Relaxed point defects in HfGeO4 (I41/a)

Each is one defect in a periodic cell, named by the atoms that it adds and removes. Nearby atoms may have rearranged, and its site needn't be the most stable one. Unless it was free, the lattice is the bulk crystal's, which may come from another functional.

N in place of one O atom (Ge16Hf16NO63, charge +1), loosely relaxed in r2SCAN:
96
Lattice="-9.7086 0 0 0 -9.7086 0 -4.8543 -4.8543 10.5203" pbc="T T T"
O -3.726 -7.04 0.418
O -3.735 -2.009 0.409
O -1.139 -0.354 0.427
O -8.591 -6.914 0.476
O -5.943 -5.251 0.491
O -1.119 -5.22 0.468
O -8.572 -2.065 0.475
O -5.905 -0.362 0.459
Hf -9.72 -8.502 1.321
Ge -2.448 -6.103 1.284
Ge -7.307 -6.032 1.335
Hf -4.845 -3.64 1.34
Ge -7.257 -1.194 1.326
Ge -2.424 -1.201 1.326
Hf -4.972 -8.424 1.402
Hf -9.719 -3.63 1.352
O -3.32 -9.552 2.068
O -8.126 -9.592 2.184
O -1.586 -7.378 2.189
O -6.475 -7.335 2.242
O -8.143 -4.75 2.243
O -3.289 -4.796 2.181
O -6.417 -2.496 2.217
O -1.593 -2.523 2.19
O -10.601 -9.641 3.057
O -5.73 -9.598 3.1
O -8.884 -7.366 3.109
O -4.034 -7.352 3.092
O -10.559 -4.739 3.112
O -5.708 -4.725 3.097
O -8.864 -2.507 3.094
O -3.99 -2.507 3.062
Ge -4.869 -10.925 3.939
Hf -2.445 -8.475 3.928
Ge -9.732 -10.92 3.956
Hf -7.308 -8.471 3.968
Ge -9.715 -6.05 3.986
Ge -4.874 -6.04 3.969
Hf -7.296 -3.623 3.981
Hf -2.428 -3.646 3.952
O -11.026 -11.786 4.831
O -6.161 -11.762 4.843
O -3.549 -10.062 4.776
O -8.442 -10.036 4.826
O -11.029 -6.92 4.831
O -6.176 -6.908 4.828
O -3.562 -5.197 4.84
O -8.463 -5.178 4.933
O -11.036 -9.354 5.695
O -6.172 -9.328 5.713
O -3.543 -7.651 5.706
O -8.406 -7.625 5.712
O -11.027 -4.487 5.746
O -6.163 -4.509 5.697
O -3.573 -2.763 5.708
O -8.415 -2.739 5.705
Ge -9.714 -8.506 6.536
Ge -4.825 -3.701 6.546
Hf -12.132 -10.931 6.578
Hf -7.315 -10.866 6.556
Ge -4.838 -8.514 6.575
Hf -12.13 -6.081 6.584
Hf -7.232 -6.108 6.623
Ge -9.708 -3.617 6.591
O -8.874 -9.776 7.445
O -4.016 -9.848 7.439
O -3.954 -4.962 7.446
O -5.799 -12.209 7.512
O -10.572 -12.035 7.476
O -10.566 -7.231 7.457
O -5.669 -7.217 7.464
N -8.78 -4.859 7.632
O -13.002 -12.06 8.348
O -8.089 -11.873 8.304
O -6.39 -9.815 8.342
O -12.978 -7.229 8.347
O -8.107 -7.235 8.341
O -6.308 -5.005 8.296
O -11.301 -9.836 8.358
O -11.314 -5.015 8.367
Ge -6.997 -13.171 8.847
O -8.626 -4.47 9.058
Ge -12.136 -13.375 9.199
Hf -9.715 -10.938 9.219
Hf -4.805 -10.891 9.248
Ge -12.137 -8.527 9.217
Ge -7.254 -8.527 9.227
Hf -9.768 -6.209 9.173
Hf -4.818 -6.104 9.234
O -13.439 -14.21 10.092
O -10.835 -12.528 10.1
O -5.941 -12.472 10.081
O -13.418 -9.362 10.13
O -8.571 -9.374 10.103
O -10.849 -7.7 10.123
O -5.945 -7.666 10.094

N in place of one O atom (Ge16Hf16NO63, charge +3), loosely relaxed in r2SCAN:
96
Lattice="-9.7086 0 0 0 -9.7086 0 -4.8543 -4.8543 10.5203" pbc="T T T"
O -3.711 -6.981 0.312
O -6 -5.26 0.444
O -1.156 -5.223 0.428
O -1.302 -0.298 0.42
O -8.628 -6.913 0.456
O -3.738 -2.157 0.47
O -8.61 -2.081 0.45
O -6.048 -0.399 0.458
Hf -9.687 -8.453 1.348
Hf -4.916 -8.519 1.294
Ge -7.326 -6.075 1.332
Ge -2.458 -6.11 1.265
Hf -9.723 -3.673 1.327
Hf -4.874 -3.691 1.342
Ge -2.516 -1.273 1.421
Ge -7.32 -1.248 1.374
O -8.193 -9.641 2.215
O -3.34 -9.624 2.213
O -6.459 -7.383 2.174
O -1.599 -7.395 2.164
O -8.126 -4.764 2.225
O -3.278 -4.796 2.168
O -6.404 -2.53 2.213
O -1.53 -2.504 2.216
O -5.738 -9.608 3.044
O -4.018 -7.374 3.034
O -3.939 -2.483 3.037
O -10.603 -9.63 3.053
O -8.863 -7.345 3.09
O -5.681 -4.752 3.084
O -10.544 -4.745 3.084
O -8.799 -2.51 3.055
Ge -9.633 -10.871 3.858
Ge -4.814 -10.882 3.886
Hf -2.415 -8.461 3.932
Hf -7.266 -8.447 3.923
Ge -4.826 -6.066 3.929
Hf -2.45 -3.687 3.915
Ge -9.685 -6.027 3.984
Hf -7.223 -3.618 3.96
O -6.084 -11.74 4.796
O -3.52 -10.054 4.808
O -8.386 -10.001 4.793
O -10.99 -6.906 4.821
O -6.156 -6.873 4.815
O -3.531 -5.221 4.806
O -10.832 -11.844 4.857
O -8.434 -5.157 4.936
O -6.098 -9.285 5.635
O -11.009 -9.339 5.714
O -8.35 -7.646 5.739
O -3.5 -7.622 5.681
O -11.04 -4.482 5.67
O -6.132 -4.47 5.743
O -3.513 -2.766 5.709
O -8.289 -2.67 5.656
Ge -9.914 -3.225 6.193
Hf -7.164 -10.782 6.464
Ge -4.794 -8.469 6.533
Hf -12.204 -10.84 6.594
Ge -9.672 -8.524 6.576
Hf -12.077 -6.062 6.56
Hf -7.177 -6.097 6.562
Ge -4.822 -3.602 6.609
O -5.791 -12.032 7.449
O -10.598 -11.88 7.445
O -8.845 -9.886 7.44
O -10.475 -7.158 7.444
O -5.653 -7.21 7.427
O -4.051 -9.788 7.463
O -3.925 -4.913 7.463
N -8.725 -4.127 7.458
O -8.269 -12.935 8.23
O -13.036 -12.05 8.328
O -6.503 -9.822 8.333
O -12.926 -7.178 8.321
O -6.383 -5.083 8.346
O -11.143 -4.925 8.309
O -11.331 -9.75 8.352
O -8.134 -7.117 8.353
Ge -12.161 -13.385 9.16
Hf -9.847 -10.876 9.237
Hf -4.911 -10.929 9.207
Ge -7.312 -8.476 9.223
Hf -4.781 -6.146 9.186
Ge -12.201 -8.504 9.255
Hf -9.806 -6.215 9.32
Ge -7.085 -13.801 9.626
O -10.861 -12.522 10.046
O -8.643 -9.352 10.048
O -8.688 -14.344 10.141
O -13.472 -14.217 10.063
O -5.993 -12.502 10.085
O -13.491 -9.366 10.098
O -10.883 -7.705 10.145
O -5.971 -7.649 10.067

N in place of one O atom (Ge16Hf16NO63, charge +2, atomic moments summing to 0.8 μB), loosely relaxed in r2SCAN:
96
Lattice="-9.7086 0 0 0 -9.7086 0 -4.8543 -4.8543 10.5203" pbc="T T T"
O -3.693 -6.989 0.318
O -5.987 -5.266 0.436
O -1.139 -5.22 0.437
O -8.617 -2.065 0.442
O -1.304 -0.271 0.402
O -8.614 -6.915 0.456
O -3.737 -2.16 0.467
O -6.04 -0.398 0.471
Hf -9.693 -8.462 1.34
Hf -4.906 -8.524 1.306
Ge -7.318 -6.066 1.332
Ge -2.447 -6.104 1.267
Hf -9.725 -3.657 1.323
Hf -4.87 -3.687 1.328
Ge -2.501 -1.256 1.382
Ge -7.328 -1.241 1.375
O -8.166 -9.603 2.195
O -3.338 -9.643 2.23
O -6.446 -7.367 2.182
O -1.597 -7.397 2.165
O -3.28 -4.797 2.164
O -8.127 -4.75 2.215
O -6.411 -2.531 2.198
O -1.546 -2.503 2.202
O -4.012 -7.375 3.038
O -8.801 -2.474 3.03
O -3.959 -2.507 3.049
O -10.587 -9.637 3.063
O -5.727 -9.595 3.061
O -8.86 -7.332 3.09
O -5.691 -4.75 3.079
O -10.544 -4.737 3.087
Ge -9.647 -10.887 3.913
Ge -4.806 -10.883 3.887
Hf -2.413 -8.475 3.935
Hf -7.266 -8.435 3.935
Ge -4.834 -6.066 3.926
Hf -2.443 -3.672 3.926
Ge -9.696 -6.028 3.985
Hf -7.239 -3.603 3.953
O -6.094 -11.733 4.783
O -3.506 -10.071 4.811
O -8.394 -9.966 4.793
O -11.003 -6.911 4.814
O -6.166 -6.858 4.818
O -3.537 -5.218 4.801
O -10.853 -11.861 4.871
O -8.454 -5.137 4.929
O -8.331 -2.619 5.597
O -11.001 -9.343 5.718
O -6.112 -9.293 5.657
O -8.361 -7.617 5.742
O -3.519 -7.63 5.677
O -11.045 -4.493 5.689
O -6.156 -4.447 5.739
O -3.511 -2.778 5.709
Ge -9.835 -3.333 6.268
Hf -7.178 -10.821 6.47
Hf -12.174 -10.871 6.589
Ge -9.666 -8.519 6.577
Ge -4.806 -8.474 6.554
Hf -12.101 -6.066 6.564
Hf -7.206 -6.057 6.587
Ge -4.828 -3.606 6.599
O -5.734 -12.004 7.433
O -10.575 -11.916 7.442
O -8.837 -9.882 7.438
O -10.49 -7.157 7.435
O -5.681 -7.209 7.431
O -3.967 -4.937 7.444
O -4.025 -9.788 7.463
N -8.727 -4.258 7.52
O -8.209 -12.888 8.202
O -13.01 -12.049 8.333
O -6.492 -9.827 8.34
O -12.96 -7.21 8.305
O -11.243 -4.974 8.34
O -11.308 -9.774 8.352
O -8.146 -7.128 8.355
O -6.384 -5.081 8.359
Ge -12.166 -13.386 9.182
Hf -9.815 -10.915 9.223
Hf -4.891 -10.926 9.202
Ge -12.181 -8.51 9.235
Ge -7.315 -8.48 9.216
Hf -4.797 -6.135 9.184
Hf -9.796 -6.166 9.298
Ge -7.134 -13.715 9.556
O -8.633 -9.369 10.046
O -13.491 -14.207 10.066
O -10.85 -12.537 10.054
O -5.979 -12.487 10.074
O -13.473 -9.359 10.096
O -10.869 -7.691 10.116
O -5.979 -7.648 10.067
O -8.672 -14.352 10.178

N in place of one O atom (Ge32Hf32NO127, charge -1), relaxed in r2SCAN:
192
Lattice="9.7086 9.7086 0 -9.7086 9.7086 0 0 9.7086 10.5203" pbc="T T T"
O 3.74 4.494 0.447
O -3.759 7.628 0.431
O 1.12 7.642 0.443
O 5.978 7.645 0.445
O -5.981 9.331 0.43
O -1.125 9.339 0.439
O 3.743 9.342 0.445
O 8.578 9.369 0.444
O -3.732 12.492 0.438
O 1.123 2.799 0.451
O -1.107 4.493 0.451
O 1.127 12.486 0.454
O 6.005 12.475 0.45
O -1.111 14.206 0.451
O 3.785 14.151 0.475
O 1.058 17.389 0.469
Ge -2.419 3.649 1.322
Hf 0.003 6.073 1.314
Ge -7.297 8.487 1.291
Ge -2.443 8.483 1.294
Ge 2.428 8.496 1.311
Ge 7.285 8.498 1.316
Hf -9.698 10.928 1.318
Hf -4.855 10.912 1.301
Hf -0.005 10.92 1.308
Hf 4.854 10.924 1.319
Ge -2.423 13.349 1.304
Ge -7.276 13.355 1.321
Ge 2.43 13.357 1.313
Hf -4.851 15.776 1.314
Hf 0.02 15.776 1.32
Hf 4.82 15.768 1.276
O 1.579 4.956 2.189
O -1.583 7.18 2.166
O 3.28 7.186 2.178
O -3.279 9.798 2.169
O 1.581 9.809 2.175
O 6.433 9.807 2.184
O -6.425 12.039 2.176
O -1.574 12.041 2.177
O 3.28 12.041 2.185
O 8.142 12.043 2.185
O 1.581 14.642 2.221
O -3.274 14.659 2.175
O 6.423 14.663 2.177
O -1.571 16.899 2.182
O 3.269 16.892 2.163
O 1.583 19.516 2.178
O -0.848 4.954 3.08
O -4.001 7.187 3.064
O 0.851 7.196 3.067
O -5.701 9.808 3.068
O -0.848 9.806 3.069
O 4.01 9.807 3.071
O -3.997 12.039 3.065
O 0.852 12.039 3.076
O 5.712 12.045 3.079
O -8.849 12.054 3.082
O -5.703 14.663 3.074
O -0.848 14.662 3.08
O 4.012 14.672 3.082
O -3.999 16.897 3.072
O 0.856 16.892 3.086
O -0.845 19.521 3.078
Hf -2.422 6.073 3.943
Ge -4.849 8.496 3.931
Ge 0.004 8.5 3.948
Ge 4.863 8.5 3.941
Hf -7.274 10.931 3.944
Hf -2.422 10.923 3.932
Hf 2.439 10.938 3.935
Hf 7.288 10.932 3.947
Ge -4.848 13.351 3.937
Ge 0.013 13.356 3.942
Ge 4.864 13.36 3.942
Hf -2.422 15.782 3.94
Hf 2.434 15.778 3.946
Ge 0.006 18.21 3.943
Hf 2.427 6.079 3.956
Ge -9.697 13.363 3.959
O -1.328 7.662 4.791
O -3.546 9.355 4.801
O 1.307 9.378 4.801
O -6.149 12.493 4.803
O -1.296 12.498 4.806
O 3.552 12.514 4.81
O -8.394 14.213 4.834
O -3.531 14.199 4.798
O 1.311 14.212 4.824
O 6.175 14.208 4.812
O -6.163 17.367 4.8
O -1.303 17.358 4.81
O 3.55 17.357 4.804
O -3.536 19.06 4.807
O 1.315 19.06 4.812
O -1.304 22.214 4.81
O 1.291 6.977 5.673
O -1.307 10.079 5.697
O 3.554 10.086 5.695
O -3.531 11.773 5.697
O 1.32 11.793 5.697
O 6.174 11.78 5.71
O -6.144 14.926 5.7
O -1.3 14.93 5.703
O 3.552 14.933 5.707
O 8.431 14.937 5.728
O -3.539 16.632 5.698
O 1.315 16.635 5.709
O 6.168 16.632 5.702
O -1.303 19.788 5.711
O 3.549 19.778 5.701
O 1.321 21.492 5.709
Hf -2.413 8.495 6.569
Hf 2.414 8.519 6.562
Ge -4.84 10.914 6.56
Ge 0.002 10.943 6.553
Hf -2.412 13.349 6.565
Hf 2.437 13.357 6.574
Ge -4.837 15.77 6.575
Ge 0.005 15.782 6.575
Ge 4.865 15.779 6.575
Hf -2.429 18.21 6.573
Hf 2.432 18.209 6.572
Ge -4.844 20.633 6.578
Ge 0.01 20.643 6.574
Hf -2.402 23.071 6.577
Hf 2.441 23.071 6.617
Ge 0.053 25.476 6.629
O 0.857 9.66 7.437
O 4.014 12.242 7.437
O -0.832 12.25 7.434
O -3.956 14.47 7.427
O 0.865 14.481 7.445
O 5.714 14.468 7.441
O -5.719 17.081 7.411
O -0.851 17.089 7.441
O 4.005 17.084 7.439
O 8.862 17.117 7.426
O -4.005 19.309 7.431
O 0.852 19.323 7.439
O 5.71 19.312 7.435
O -0.815 21.975 7.432
O 4.031 21.916 7.45
N 1.04 24.348 7.629
O -1.575 9.628 8.327
O -3.247 12.227 8.328
O 1.591 12.251 8.338
O -1.555 14.472 8.335
O 3.289 14.473 8.337
O -3.289 17.078 8.327
O 1.577 17.088 8.336
O 6.434 17.081 8.333
O -1.576 19.326 8.334
O 3.282 19.307 8.338
O -6.409 19.353 8.315
O -3.272 21.93 8.334
O 1.596 21.922 8.35
O -1.585 24.156 8.349
O -6.302 14.417 8.352
O -8.108 17.227 8.362
Ge 2.294 25.39 8.992
Hf -0.005 8.513 9.199
Ge -2.416 10.923 9.216
Ge 2.431 10.929 9.195
Hf -4.818 13.322 9.213
Hf 0.011 13.355 9.204
Ge -2.426 15.776 9.191
Ge 2.432 15.781 9.202
Hf -4.911 18.146 9.2
Hf -0.002 18.206 9.201
Hf 4.862 18.202 9.199
Ge -2.433 20.622 9.223
Ge 2.442 20.617 9.215
Hf -4.844 23.056 9.201
Hf 0.046 23.096 9.215
Ge -2.421 25.48 9.2
O -6.058 16.569 9.991
O -1.102 11.78 10.07
O -3.716 14.912 10.071
O 1.125 14.93 10.075
O -1.121 16.629 10.065
O 3.742 16.629 10.07
O -8.587 19.795 10.07
O -3.752 19.758 10.066
O 1.122 19.769 10.074
O 5.976 19.776 10.068
O -5.969 21.485 10.07
O -1.115 21.478 10.071
O 3.757 21.462 10.078
O -3.735 24.634 10.072
O -1.11 26.333 10.06
O 1.175 24.627 10.19

N in place of one O atom (Ge32Hf32NO127, atomic moments summing to 0.7 μB), relaxed in r2SCAN:
192
Lattice="9.7086 9.7086 0 -9.7086 9.7086 0 0 9.7086 10.5203" pbc="T T T"
O 1.115 2.787 0.446
O -1.121 4.492 0.446
O 3.733 4.491 0.447
O -3.737 7.643 0.448
O 1.118 7.638 0.447
O 5.972 7.643 0.45
O -5.973 9.347 0.447
O 3.734 9.347 0.45
O 8.589 9.342 0.448
O -3.739 12.497 0.448
O 5.969 12.5 0.448
O 3.731 14.205 0.445
O 1.124 17.348 0.438
O -1.119 9.339 0.45
O 1.12 12.491 0.454
O -1.118 14.2 0.459
Ge -2.429 3.641 1.316
Ge 2.424 3.64 1.315
Hf -4.852 6.069 1.32
Hf -0.003 6.068 1.315
Hf 4.85 6.067 1.317
Ge -7.281 8.494 1.314
Ge -2.429 8.492 1.319
Ge 2.424 8.494 1.315
Ge 7.278 8.497 1.32
Hf -4.857 10.921 1.316
Hf -0.003 10.916 1.318
Hf 4.852 10.922 1.32
Hf 9.707 10.921 1.314
Ge -2.43 13.347 1.319
Ge 2.426 13.35 1.319
Hf -0.003 15.778 1.318
O 1.573 4.951 2.18
O -1.578 7.183 2.185
O 3.277 7.187 2.185
O -3.28 9.804 2.184
O 1.577 9.804 2.186
O 6.429 9.808 2.186
O -6.433 12.038 2.181
O -1.576 12.04 2.187
O 3.28 12.044 2.186
O 8.132 12.04 2.182
O -3.281 14.657 2.187
O 1.573 14.659 2.185
O 6.429 14.658 2.184
O -1.577 16.895 2.183
O 3.277 16.893 2.183
O 1.573 19.51 2.181
O -0.851 4.953 3.077
O -4.004 7.186 3.079
O 0.85 7.19 3.07
O -5.708 9.801 3.076
O -0.851 9.805 3.079
O 4.005 9.807 3.08
O -8.86 12.036 3.072
O -4 12.04 3.074
O 0.851 12.042 3.079
O 5.707 12.043 3.08
O -5.707 14.659 3.075
O -0.852 14.662 3.081
O 4.001 14.658 3.078
O -4.001 16.896 3.079
O 0.849 16.896 3.076
O -0.853 19.515 3.08
Ge 0.002 3.641 3.94
Hf -2.425 6.071 3.948
Hf 2.423 6.07 3.945
Ge 0.003 8.496 3.947
Hf -2.426 10.924 3.946
Hf 2.428 10.928 3.945
Ge -4.851 13.352 3.937
Ge -0.001 13.35 3.947
Ge 4.854 13.352 3.949
Hf -2.428 15.779 3.947
Hf 2.424 15.777 3.946
Ge -4.849 18.208 3.946
Ge 0 18.205 3.946
Ge 4.853 18.203 3.947
Hf 2.424 20.625 3.94
Hf 7.284 10.93 3.95
O -1.317 7.654 4.808
O -3.551 9.354 4.814
O 1.309 9.36 4.81
O -6.152 12.486 4.802
O -1.312 12.502 4.815
O 3.545 12.501 4.817
O -8.39 14.193 4.799
O -3.547 14.203 4.814
O 1.307 14.202 4.815
O 6.16 14.208 4.817
O -6.157 17.355 4.813
O -1.311 17.357 4.814
O 3.543 17.351 4.814
O -3.541 19.061 4.816
O 1.313 19.05 4.811
O -1.313 22.219 4.81
O 1.302 6.952 5.678
O -1.311 10.075 5.709
O 3.548 10.075 5.707
O -3.543 11.776 5.71
O 1.308 11.777 5.71
O 6.165 11.78 5.708
O -6.163 14.925 5.703
O -1.314 14.928 5.709
O 3.54 14.927 5.707
O 8.394 14.946 5.716
O -3.544 16.632 5.708
O 1.306 16.627 5.708
O 6.159 16.635 5.707
O -1.305 19.789 5.714
O 3.543 19.778 5.711
O 1.311 21.475 5.699
Ge 0.001 6.112 6.579
Hf -2.435 8.504 6.575
Hf 2.432 8.5 6.567
Ge -4.85 10.917 6.572
Ge -0.001 10.924 6.578
Ge 4.857 10.928 6.575
Hf -7.25 13.319 6.559
Hf -2.43 13.352 6.578
Hf 2.424 13.351 6.578
Hf 7.281 13.363 6.58
Ge -4.856 15.781 6.569
Ge -0.004 15.777 6.577
Ge 4.851 15.778 6.572
Hf -2.424 18.209 6.576
Hf 2.426 18.2 6.577
Ge 0.009 20.634 6.589
O 0.853 9.613 7.442
O -0.854 12.234 7.444
O 3.998 12.23 7.445
O -4.017 14.469 7.446
O 0.846 14.467 7.444
O 5.694 14.466 7.442
O -5.709 17.085 7.443
O -0.855 17.086 7.445
O 4.001 17.083 7.445
O 8.846 17.126 7.437
O -4.006 19.323 7.444
O 0.848 19.311 7.444
O 5.704 19.322 7.45
O -0.837 21.963 7.437
O 4.017 21.931 7.453
N 0.824 24.145 7.453
O -1.579 9.624 8.341
O -3.278 12.24 8.345
O 1.571 12.231 8.338
O -6.464 14.464 8.335
O -1.581 14.469 8.337
O 3.274 14.465 8.34
O -8.151 17.054 8.321
O -3.28 17.09 8.338
O 1.572 17.081 8.339
O 6.427 17.084 8.341
O -6.437 19.314 8.34
O -1.575 19.327 8.337
O 3.279 19.311 8.343
O -3.284 21.931 8.336
O 1.572 21.898 8.333
O -1.615 24.15 8.358
Ge 2.424 10.921 9.204
Hf -0.003 13.35 9.205
Hf 4.852 13.348 9.206
Ge -2.432 15.778 9.205
Ge 2.424 15.774 9.209
Ge 7.272 15.771 9.211
Hf -4.855 18.207 9.204
Hf -0.002 18.2 9.209
Hf 4.854 18.2 9.208
Hf 9.699 18.206 9.203
Ge -2.435 20.627 9.211
Ge 2.429 20.617 9.216
Ge 7.277 20.636 9.212
Hf 0.002 23.051 9.226
Hf 4.849 23.056 9.209
Ge 2.431 25.493 9.229
O -1.12 11.775 10.078
O -3.742 14.926 10.073
O 1.113 14.923 10.074
O -5.966 16.632 10.077
O -1.121 16.626 10.073
O 3.733 16.628 10.076
O -8.594 19.777 10.071
O -3.743 19.775 10.077
O 1.117 19.766 10.084
O 5.969 19.781 10.078
O -5.974 21.48 10.072
O -1.128 21.468 10.081
O 3.737 21.482 10.078
O -3.749 24.635 10.082
O 1.123 24.632 10.085
O -1.117 26.331 10.068
